Relaxed structures: IrGe on InAs(110)

The contact is strained to fit the semiconductor's face, in one or more orientations, and the learned potential PET-MAD chose the terminations. DFT then relaxed each cell, with the semiconductor's middle held.

A periodic cell with two interfaces (As39Ge36In39Ir32), relaxed in r2SCAN:
146
Lattice="0 6.1079 0 -12.9569 0 0 -6.2768 0.1516 41.5877" pbc="T T T"
As -10.797 1.527 1.08
As -6.478 1.527 1.08
As -2.159 1.527 1.08
In -12.957 6.108 1.08
In -8.638 6.108 1.08
In -4.319 6.108 1.08
In -10.797 3.054 3.239
In -6.478 3.054 3.239
In -2.159 3.054 3.239
As -12.957 4.581 3.239
As -8.638 4.581 3.239
As -4.319 4.581 3.239
As -10.797 1.527 5.399
As -6.478 1.527 5.399
As -2.159 1.527 5.399
In -12.957 6.108 5.399
In -8.638 6.108 5.399
In -4.319 6.108 5.399
In -10.739 3.099 7.537
As -12.97 4.551 7.492
In -6.479 2.994 7.603
In -2.192 3.063 7.572
As -8.585 4.578 7.559
As -4.332 4.59 7.574
In -12.997 0.197 9.443
As -10.716 1.458 9.588
In -4.212 0.074 9.703
As -6.514 1.378 9.716
As -2.144 1.733 9.883
In -8.69 5.882 9.861
As -12.532 4.723 11.447
As -4.354 4.52 11.795
In -11.037 2.617 11.941
In -6.445 2.798 11.932
As -8.761 4.136 11.93
In -14.568 3.248 12.201
Ge -11.617 5.964 13.349
Ge -4.998 6.119 13.449
Ge -14.803 0.716 13.847
Ge -8.483 0.89 13.891
Ir -12.734 1.897 14.004
Ir -2.979 4.748 14.093
Ir -9.495 4.875 14.177
Ir -6.291 1.758 14.346
Ge -13.664 4.101 14.94
Ge -7.201 4.054 14.895
Ge -4.414 3.065 15.2
Ge -10.967 3.009 15.293
Ir -15.025 2.256 15.731
Ir -8.639 2.333 15.827
Ir -11.791 5.404 15.762
Ir -5.354 5.37 15.77
Ge -2.957 6.003 16.369
Ge -9.439 6.075 16.457
Ge -13.261 0.975 16.821
Ge -6.804 0.984 16.862
Ir -4.407 1.686 17.249
Ir -10.877 1.712 17.4
Ir -14.079 4.737 17.406
Ir -7.613 4.767 17.402
Ge -11.712 4.038 17.926
Ge -5.219 4.016 17.9
Ge -15.564 2.977 18.338
Ge -9.068 3.046 18.399
Ir -13.167 2.304 18.893
Ir -6.668 2.317 18.919
Ir -3.425 5.33 18.928
Ir -9.926 5.366 18.93
Ge -13.998 6.114 19.466
Ge -7.537 6.093 19.501
Ge -4.869 0.967 19.845
Ge -11.361 1.013 19.932
Ir -12.202 4.778 20.438
Ir -15.441 1.698 20.475
Ir -8.976 1.71 20.476
Ir -5.75 4.774 20.484
Ge -9.831 4.037 21.028
Ge -3.355 4.008 20.99
Ge -13.641 3.064 21.393
Ge -7.2 3.067 21.455
Ir -4.825 2.312 21.954
Ir -14.501 5.349 21.969
Ir -11.289 2.337 22.059
Ir -8.067 5.337 22.08
Ge -12.122 6.074 22.534
Ge -5.63 6.071 22.557
Ge -15.983 0.963 22.894
Ge -9.491 0.96 22.931
Ir -13.627 1.682 23.509
Ir -7.094 1.669 23.532
Ir -3.806 4.765 23.574
Ir -10.445 4.775 23.727
Ge -14.408 4.118 24.089
Ge -8.018 4.057 24.188
Ge -5.288 3.029 24.428
Ge -11.798 2.949 24.591
Ir -15.955 2.26 25.018
Ir -9.505 2.225 25.07
Ir -6.128 5.299 25.236
Ge -10.567 0.123 25.631
Ge -16.795 6.165 25.583
Ir -12.8 5.047 25.718
Ge -7.545 0.981 25.807
Ge -13.9 1.181 25.934
As -14.904 5.075 27.247
In -16.917 2.957 27.4
In -8.67 3.117 27.511
As -6.261 4.374 27.483
In -12.839 3.046 27.568
As -10.73 4.908 27.696
In -6.277 6.141 29.525
In -14.837 0.162 29.668
As -17.053 1.591 29.665
As -8.415 1.659 29.72
In -10.625 0.264 29.858
As -12.768 1.797 29.864
In -17.091 3.173 31.808
As -14.944 4.742 31.842
As -6.261 4.748 31.808
In -8.392 3.197 31.869
As -10.568 4.732 31.922
In -12.767 3.294 32.012
In -14.947 0.148 34.019
In -6.262 0.133 34.007
As -17.083 1.696 34.011
As -8.411 1.681 34.036
In -10.57 0.168 34.053
As -12.763 1.651 34.063
In -17.074 3.206 36.189
In -12.755 3.206 36.189
In -8.436 3.206 36.189
As -14.915 4.733 36.189
As -10.596 4.733 36.189
As -6.277 4.733 36.189
In -14.915 0.152 38.349
In -10.596 0.152 38.349
In -6.277 0.152 38.349
As -17.074 1.679 38.349
As -12.755 1.679 38.349
As -8.436 1.679 38.349
In -17.074 3.206 40.508
In -12.755 3.206 40.508
In -8.436 3.206 40.508
As -14.915 4.733 40.508
As -10.596 4.733 40.508
As -6.277 4.733 40.508

A periodic cell with two interfaces (As52Ge48In53Ir47), relaxed in r2SCAN:
200
Lattice="0 6.1079 0 -17.2759 0 0 -5.5319 2.1954 42.6368" pbc="T T T"
As -15.116 1.527 1.08
As -10.797 1.527 1.08
As -6.478 1.527 1.08
As -2.159 1.527 1.08
In -17.276 6.108 1.08
In -12.957 6.108 1.08
In -8.638 6.108 1.08
In -4.319 6.108 1.08
In -15.116 3.054 3.239
In -10.797 3.054 3.239
In -6.478 3.054 3.239
In -2.16 3.054 3.239
As -17.276 4.581 3.239
As -12.957 4.581 3.239
As -8.638 4.581 3.239
As -4.319 4.581 3.239
As -15.116 1.527 5.399
As -10.797 1.527 5.399
As -6.478 1.527 5.399
As -2.159 1.527 5.399
In -17.276 6.108 5.399
In -12.957 6.108 5.399
In -8.638 6.108 5.399
In -4.319 6.108 5.399
In -10.883 3.104 7.503
In -6.496 3.112 7.505
As -8.693 4.539 7.511
As -4.28 4.507 7.495
In -2.135 2.979 7.596
In -15.138 3.11 7.56
As -17.317 4.601 7.6
As -12.987 4.695 7.702
As -6.479 1.276 9.372
As -15.2 1.567 9.705
As -10.713 1.671 9.686
In -4.248 5.942 9.68
In -8.73 6.018 9.677
As -2.178 1.476 9.784
In -17.275 6.005 9.876
In -12.927 6.317 9.931
In -6.626 1.857 11.839
As -4.862 4.577 11.854
In -3.159 2.597 11.989
In -9.994 2.764 12.02
In -15.466 2.649 12.107
As -17.198 4.667 12.24
As -8.521 5.194 12.318
As -12.807 6.059 12.633
Ir -8.493 1.39 13.81
Ir -14.256 1.393 14.022
Ir -11.483 1.778 13.983
Ge -13.054 3.767 14.03
Ge -4.443 5.831 13.987
Ir -5.505 2.006 14.142
Ge -10.247 5.746 14.102
Ge -16.01 5.862 14.084
Ge -7.416 3.644 14.173
Ir -2.608 1.463 14.255
Ge -18.687 3.579 14.259
Ge -9.598 2.666 15.7
Ir -5.647 4.526 15.734
Ir -2.704 5.085 15.72
Ge -6.742 6.766 15.746
Ge -15.346 2.75 15.794
Ge -3.811 2.852 15.827
Ir -11.359 4.368 15.765
Ir -17.096 4.544 15.841
Ir -14.276 5.041 15.795
Ir -8.519 5.061 15.818
Ge -18.166 6.834 15.792
Ge -12.484 6.693 15.92
Ir -8.498 1.415 17.499
Ir -2.724 1.421 17.515
Ir -17.094 2.044 17.543
Ir -5.603 2.029 17.456
Ge -4.526 5.848 17.528
Ir -14.21 1.426 17.572
Ir -11.361 1.984 17.552
Ge -18.925 3.715 17.564
Ge -13.162 3.706 17.593
Ge -7.414 3.684 17.583
Ge -10.29 5.793 17.576
Ge -15.981 5.883 17.665
Ge -3.784 2.75 19.32
Ge -15.304 2.785 19.344
Ge -9.541 2.763 19.306
Ir -17.104 4.481 19.288
Ir -11.338 4.456 19.35
Ir -5.578 4.48 19.278
Ir -8.455 5.076 19.308
Ir -2.714 5.064 19.293
Ge -18.224 6.784 19.311
Ge -6.656 6.785 19.277
Ir -14.205 5.065 19.362
Ge -12.411 6.772 19.369
Ir -19.997 1.402 21.126
Ir -14.264 1.419 21.106
Ir -8.485 1.441 21.082
Ir -17.135 2.03 21.062
Ir -11.351 2.014 21.14
Ir -5.609 2.025 21.072
Ge -18.944 3.731 21.083
Ge -13.144 3.697 21.111
Ge -7.396 3.733 21.074
Ge -16.073 5.813 21.102
Ge -10.264 5.824 21.093
Ge -4.514 5.819 21.063
Ge -15.325 2.759 22.845
Ge -9.514 2.808 22.834
Ge -3.819 2.765 22.834
Ir -5.607 4.491 22.833
Ge -18.167 6.757 22.847
Ge -12.439 6.765 22.845
Ge -6.685 6.771 22.794
Ir -17.099 4.444 22.944
Ir -11.356 4.49 22.907
Ir -19.998 5.045 22.897
Ir -14.226 5.073 22.852
Ir -8.466 5.101 22.893
Ge -18.887 3.565 24.477
Ge -10.198 5.927 24.522
Ir -14.163 1.446 24.637
Ir -11.305 2.069 24.599
Ir -5.621 2.059 24.553
Ge -13.199 3.758 24.634
Ge -15.911 5.836 24.607
Ge -4.611 5.787 24.635
Ir -20.022 1.319 24.656
Ir -8.431 1.529 24.69
Ir -17.061 1.936 24.706
Ge -7.393 3.815 24.717
Ir -17.143 4.394 26.188
Ir -11.439 4.54 26.174
Ir -20.119 4.872 26.19
Ge -18.27 6.567 26.213
Ge -3.934 2.675 26.281
Ge -6.677 6.765 26.304
Ge -15.28 2.817 26.362
Ge -9.623 2.869 26.392
Ge -12.36 6.855 26.368
Ir -14.228 5.14 26.546
Ir -8.619 5.241 26.493
Ir -5.675 4.49 26.585
In -18.778 3.217 27.863
As -9.968 6.896 27.861
As -5.604 2.088 28.04
As -14.289 7.43 28.114
In -12.656 4.128 28.43
In -16.262 5.382 28.494
In -3.98 5.617 28.508
In -7.459 4.388 28.615
As -18.683 6.877 28.848
In -9.841 1.833 30.436
As -20.623 3.945 30.691
As -16.254 3.863 30.741
In -14.238 2.114 30.769
In -5.407 2.301 30.819
As -11.957 3.487 30.829
In -18.455 2.388 30.975
As -7.762 3.509 30.992
As -9.875 6.758 32.848
In -11.986 5.188 32.888
In -20.626 5.287 32.941
As -14.149 6.725 32.93
As -5.525 6.76 32.893
In -16.318 5.266 32.962
In -7.725 5.269 32.967
As -18.465 6.818 33.001
In -9.856 2.173 35.043
In -18.486 2.231 35.135
In -14.152 2.186 35.072
In -5.529 2.19 35.064
As -20.651 3.732 35.078
As -16.314 3.715 35.092
As -12.003 3.713 35.077
As -7.693 3.708 35.092
In -20.648 5.249 37.238
In -16.329 5.249 37.238
In -12.01 5.249 37.238
In -7.691 5.249 37.238
As -18.489 6.776 37.238
As -14.17 6.776 37.238
As -9.851 6.776 37.238
As -5.532 6.776 37.238
In -18.489 2.195 39.398
In -14.17 2.195 39.398
In -9.851 2.195 39.398
In -5.532 2.195 39.398
As -20.648 3.722 39.398
As -16.329 3.722 39.398
As -12.01 3.722 39.398
As -7.691 3.722 39.398
In -20.648 5.249 41.557
In -16.329 5.249 41.557
In -12.01 5.249 41.557
In -7.691 5.249 41.557
As -18.489 6.776 41.557
As -14.17 6.776 41.557
As -9.851 6.776 41.557
As -5.532 6.776 41.557

A periodic cell with two interfaces (As49Ge60In48Ir51), relaxed in r2SCAN:
208
Lattice="0 6.1079 0 -17.2759 0 0 -3.4328 2.4668 43.0417" pbc="T T T"
As -15.116 1.527 1.08
As -10.797 1.527 1.08
As -6.478 1.527 1.08
As -2.159 1.527 1.08
In -17.276 6.108 1.08
In -12.957 6.108 1.08
In -8.638 6.108 1.08
In -4.319 6.108 1.08
In -15.116 3.054 3.239
In -10.797 3.054 3.239
In -6.478 3.054 3.239
In -2.159 3.054 3.239
As -17.276 4.581 3.239
As -12.957 4.581 3.239
As -8.638 4.581 3.239
As -4.319 4.581 3.239
As -15.116 1.527 5.399
As -10.797 1.527 5.399
As -6.478 1.527 5.399
As -2.159 1.527 5.399
In -17.276 6.108 5.399
In -12.957 6.108 5.399
In -8.638 6.108 5.399
In -4.319 6.108 5.399
As -12.97 4.549 7.547
As -4.314 4.541 7.522
In -15.145 3.03 7.577
In -2.131 3.038 7.568
In -10.787 3.06 7.561
In -6.502 3.062 7.562
As -17.272 4.584 7.573
As -8.647 4.598 7.565
In -4.317 6.135 9.624
In -12.941 6.158 9.633
As -15.139 1.471 9.724
As -10.789 1.536 9.725
As -6.496 1.527 9.71
As -2.111 1.492 9.709
In -8.64 6.105 9.745
In -17.286 5.999 9.819
As -8.621 4.435 11.826
As -12.928 4.63 11.773
As -4.414 4.559 11.757
In -15.018 2.939 11.913
As -17.334 4.314 11.913
In -10.865 2.928 11.977
In -2.614 2.586 12.122
In -6.352 2.639 12.162
Ir -4.381 6.724 13.087
Ge -16.526 5.339 13.985
Ge -9.264 5.308 13.98
Ge -12.875 5.417 14.076
Ge -6.174 5.53 14.154
Ge -2.576 5.656 14.197
Ge -14.674 2.311 14.488
Ge -7.711 2.279 14.582
Ge -11.107 2.38 14.625
Ge -4.442 2.39 14.788
Ge -18.164 2.484 14.967
Ir -14.736 6.147 15.516
Ir -10.975 6.116 15.521
Ir -12.975 3.655 15.729
Ir -18.038 6.237 15.714
Ir -16.282 3.734 15.792
Ir -9.266 3.723 15.83
Ir -2.752 3.801 15.769
Ir -7.862 6.218 15.791
Ir -6.21 3.808 15.876
Ir -4.439 6.206 15.925
Ge -12.888 1.363 16.639
Ge -16.281 1.484 16.818
Ge -2.611 1.424 16.891
Ge -9.517 1.516 16.926
Ge -6.132 1.506 16.961
Ge -11.2 4.488 17.443
Ge -18.086 4.492 17.508
Ge -14.6 4.507 17.488
Ge -4.346 4.491 17.69
Ge -7.82 4.552 17.736
Ir -14.569 6.769 18.499
Ir -11.293 6.765 18.523
Ir -12.913 3.08 18.619
Ir -18.051 6.787 18.58
Ir -16.319 3.109 18.669
Ir -2.516 3.149 18.654
Ir -7.822 6.824 18.711
Ir -4.307 6.816 18.698
Ir -9.594 3.137 18.755
Ir -6.091 3.171 18.762
Ge -16.326 5.389 19.614
Ge -12.96 5.336 19.664
Ge -2.505 5.461 19.693
Ge -9.574 5.448 19.769
Ge -6.039 5.477 19.801
Ge -14.668 2.308 20.347
Ge -11.327 2.345 20.439
Ge -18.017 2.372 20.388
Ge -7.799 2.398 20.529
Ge -4.226 2.426 20.469
Ir -17.907 6.206 21.444
Ir -14.749 6.202 21.444
Ir -11.378 6.174 21.444
Ir -9.609 3.715 21.545
Ir -6.001 3.725 21.549
Ir -2.401 3.77 21.51
Ir -7.787 6.183 21.523
Ir -4.209 6.212 21.494
Ir -16.287 3.754 21.58
Ir -13.119 3.755 21.564
Ge -2.433 1.46 22.507
Ge -9.576 1.39 22.562
Ge -5.994 1.406 22.572
Ge -13.05 1.49 22.579
Ge -16.351 1.529 22.708
Ge -4.2 4.462 23.248
Ge -7.779 4.434 23.281
Ge -11.328 4.475 23.29
Ge -18.006 4.584 23.322
Ge -14.735 4.619 23.383
Ir -9.57 3.109 24.345
Ir -5.966 3.12 24.344
Ir -11.376 6.788 24.275
Ir -7.773 6.751 24.305
Ir -4.123 6.784 24.265
Ir -13.081 3.159 24.441
Ir -2.416 3.155 24.368
Ir -18.111 6.836 24.391
Ir -14.645 6.851 24.443
Ir -16.377 3.179 24.56
Ge -9.582 5.446 25.343
Ge -5.926 5.47 25.317
Ge -12.987 5.378 25.519
Ge -2.503 5.369 25.462
Ge -16.394 5.522 25.624
Ge -4.153 2.327 26.045
Ge -7.756 2.425 26.031
Ge -11.336 2.308 26.087
Ge -18.135 2.386 26.309
Ge -14.654 2.413 26.38
Ir -7.746 6.116 27.032
Ir -5.887 3.732 27.141
Ir -9.607 3.727 27.162
Ir -11.276 6.201 27.231
Ir -4.191 6.211 27.197
Ir -18.298 6.246 27.345
Ir -16.424 3.818 27.434
Ir -12.813 3.76 27.422
Ir -2.655 3.759 27.382
Ir -14.49 6.251 27.374
Ge -9.493 7.562 28.09
Ge -5.981 7.562 28.059
Ge -16.404 7.514 28.418
Ge -2.68 7.644 28.535
Ge -12.812 7.628 28.556
Ge -7.738 4.157 28.657
Ge -4.451 4.556 28.941
Ge -18.208 4.508 29.003
Ge -14.598 4.481 28.987
Ge -11.032 4.548 28.979
As -7.724 6.662 29.633
In -16.398 2.11 31.015
In -12.384 2.145 31.119
In -3.115 2.146 31.104
In -7.736 2.948 31.087
As -10.336 3.905 31.246
As -5.142 3.922 31.222
As -18.384 3.877 31.316
As -14.402 3.863 31.308
As -7.748 7.163 33.148
In -9.957 5.618 33.271
In -5.541 5.617 33.265
In -18.5 5.484 33.418
In -14.29 5.477 33.407
As -16.393 7.016 33.369
As -12.159 7.014 33.409
As -3.347 7.026 33.402
In -7.75 2.433 35.44
As -9.876 4.03 35.427
As -5.626 4.032 35.424
In -16.389 2.447 35.498
In -12.041 2.503 35.505
In -3.464 2.505 35.506
As -18.544 3.951 35.533
As -14.235 3.952 35.53
In -18.549 5.521 37.643
In -14.23 5.521 37.643
In -9.911 5.521 37.643
In -5.592 5.521 37.643
As -16.39 7.048 37.643
As -12.071 7.048 37.643
As -7.752 7.048 37.643
As -3.433 7.048 37.643
In -16.39 2.467 39.802
In -12.071 2.467 39.802
In -7.752 2.467 39.802
In -3.433 2.467 39.802
As -18.549 3.994 39.802
As -14.23 3.994 39.802
As -9.911 3.994 39.802
As -5.592 3.994 39.802
In -18.549 5.521 41.962
In -14.23 5.521 41.962
In -9.911 5.521 41.962
In -5.592 5.521 41.962
As -16.39 7.048 41.962
As -12.071 7.048 41.962
As -7.752 7.048 41.962
As -3.433 7.048 41.962

A periodic cell with two interfaces (As35Ge30In35Ir31), relaxed in r2SCAN:
131
Lattice="4.319 6.1079 0 -8.6379 6.1079 0 -3.5289 0.3403 37.3848" pbc="T T T"
As -2.159 1.527 1.08
In -8.638 6.108 1.08
In -4.319 6.108 1.08
In 0 6.108 1.08
As -6.478 7.635 1.08
As -2.16 7.635 1.08
In -2.16 3.054 3.239
As -4.319 4.581 3.239
As 0 4.581 3.239
In -6.478 9.162 3.239
In -2.159 9.162 3.239
As -4.319 10.689 3.239
As -2.159 1.527 5.399
In -8.638 6.108 5.399
In -4.319 6.108 5.399
In 0 6.108 5.399
As -6.478 7.635 5.399
As -2.16 7.635 5.399
In -2.195 3.018 7.544
In -6.434 9.282 7.452
As -4.335 4.535 7.559
As -0.048 4.541 7.561
In -2.163 9.093 7.622
As -4.248 10.734 7.561
As -6.363 7.717 9.536
As -2.283 1.361 9.604
In -8.569 6.294 9.616
In -4.287 6.053 9.7
In -0.13 5.923 9.812
As -2.166 7.65 9.867
In -5.524 8.862 11.687
As -3.974 11.088 11.852
In -2.778 2.246 12.01
As -1.14 4.577 12.037
As -4.588 5.405 12.358
In -2.345 8.38 12.518
Ge 1.649 5.702 13.125
Ge 0.092 2.401 13.346
Ir -6.619 4.847 13.641
Ir -2.547 5.862 13.617
Ir -4.425 3.232 13.776
Ir -4.679 7.447 13.847
Ir -9.042 6.198 13.935
Ir -6.452 9.587 14.037
Ir -0.217 4.691 14.362
Ge -0.449 7.114 14.745
Ge -6.832 7.022 14.949
Ge -4.113 9.723 14.862
Ge -2.514 3.846 15.057
Ge -5.764 4.097 15.916
Ge -3.192 6.762 15.933
Ge -1.495 0.979 15.988
Ge -7.534 9.781 16.229
Ir -5.443 10.905 16.764
Ir 0.738 6.034 16.92
Ir -5.435 6.354 16.941
Ir -1.132 7.963 16.934
Ir -1.17 3.243 16.962
Ir -3.554 4.486 17.218
Ir -7.861 7.482 17.194
Ir -3.546 9.041 17.159
Ge -1.486 5.617 18.019
Ge -3.203 2.158 18.073
Ge -7.502 5.204 18.052
Ge -5.789 8.632 18.08
Ge -6.478 11.366 19.012
Ge -0.447 2.478 19.192
Ge -4.744 5.532 19.189
Ge -2.148 8.277 19.191
Ir -0.073 4.81 19.989
Ir -8.766 6.3 20.025
Ir -4.429 3.236 20.085
Ir -4.39 7.846 20.099
Ir -2.513 1.375 20.331
Ir -2.48 5.946 20.284
Ir -6.773 9.087 20.303
Ir -6.793 4.49 20.352
Ge -2.12 3.683 21.212
Ge -6.464 6.795 21.155
Ge -0.472 7.088 21.229
Ge -4.71 10.116 21.171
Ge -7.97 10.199 22.242
Ge -5.399 3.909 22.339
Ge -9.632 6.869 22.281
Ge -3.594 7.091 22.286
Ir -7.431 7.875 23.046
Ir -3.317 4.897 23.197
Ir 1.04 6.408 23.209
Ir -3.275 9.382 23.282
Ir -5.713 10.66 23.359
Ir -1.326 2.926 23.569
Ir -1.411 7.459 23.624
Ge -7.792 5.562 24.003
Ge -3.698 2.617 24.054
Ge -0.908 5.203 24.219
Ge -5.481 8.563 24.432
In -4.418 5.92 25.447
As -2.739 8.29 25.46
Ir -6.903 7.043 25.658
As -9.224 7.995 25.687
In -6.421 11.934 25.665
As -7.835 5.338 27.344
In -6.245 8.842 27.54
In -1.336 3.433 27.703
In -5.984 3.498 27.718
As -3.6 4.736 27.666
As -7.781 11.042 27.734
In -3.515 6.35 29.774
In -7.81 6.381 29.774
In 0.842 6.511 29.849
As -1.406 7.951 29.79
As -5.625 7.912 29.909
As -9.937 7.991 29.855
In -5.688 3.394 31.986
In -1.369 3.394 31.986
As -7.848 4.921 31.986
As -3.529 4.921 31.986
In -5.688 9.502 31.986
As -7.848 11.029 31.986
In -7.848 6.448 34.146
In -3.529 6.448 34.146
In 0.79 6.448 34.146
As -10.007 7.975 34.146
As -5.688 7.975 34.146
As -1.369 7.975 34.146
In -5.688 3.394 36.305
In -1.369 3.394 36.305
As -7.848 4.921 36.305
As -3.529 4.921 36.305
In -5.688 9.502 36.305
As -7.848 11.029 36.305
